Relaxed point defects in Ti8C6MoSb2 (Cm)

Each is one defect in a periodic cell, named by the atoms that it adds and removes. Nearby atoms may have rearranged, and its site needn't be the most stable one. Unless it was free, the lattice is the bulk crystal's, which may come from another functional.

One interstitial He atom (C18HeMo3Sb6Ti24), relaxed in PBEsol with the lattice free:
52
Lattice="1.7231 0 -9.1654 6.2374 4.6345 9.168 12.4749 0 18.336" pbc="T T T"
Ti 6.229 1.529 -2.324
C 1.752 0.005 -1.289
C 4.42 1.558 -1.323
C 7.081 3.09 -1.269
Ti 7.951 1.54 -0.003
C 3.516 0.013 1.282
C 6.176 1.557 1.26
Ti 1.732 0.012 2.304
Ti 4.421 1.561 2.329
Mo 7.1 3.09 2.273
Sb 5.267 0.029 4.549
Sb 5.583 3.09 4.533
Sb 8.768 0.121 4.58
Sb 10.038 3.09 4.574
Ti 7.077 0.01 6.843
Ti 12.466 0.016 6.844
Ti 7.124 3.09 6.843
Ti 12.394 3.09 6.812
Ti 9.751 1.549 6.863
Ti 9.751 4.63 6.863
C 7.99 1.54 7.879
C 13.28 1.547 7.908
C 10.648 3.09 7.922
C 13.28 4.633 7.908
Ti 14.189 0.005 9.165
Ti 11.521 1.549 9.17
Ti 8.877 3.09 9.179
Ti 14.164 3.09 9.16
Ti 11.521 4.631 9.17
C 7.132 3.09 10.393
C 12.41 3.09 10.431
C 9.753 1.532 10.45
Ti 7.969 1.533 11.472
Mo 13.307 1.547 11.476
Ti 10.63 3.09 11.521
Mo 13.307 4.633 11.476
Sb 15.005 1.424 13.748
Sb 11.505 1.516 13.717
He 17.158 3.09 14.512
Ti 13.315 1.535 16.011
Ti 15.947 3.09 15.984
C 14.2 3.09 17.035
C 16.895 4.622 17.013
Ti 15.109 1.559 18.338
Ti 17.768 3.09 18.315
Ti 15.109 4.62 18.338
C 13.342 1.561 19.553
C 15.977 3.09 19.629
C 13.342 4.618 19.553
C 18.651 4.623 19.596
Ti 14.174 3.09 20.668
Ti 16.896 4.618 20.665
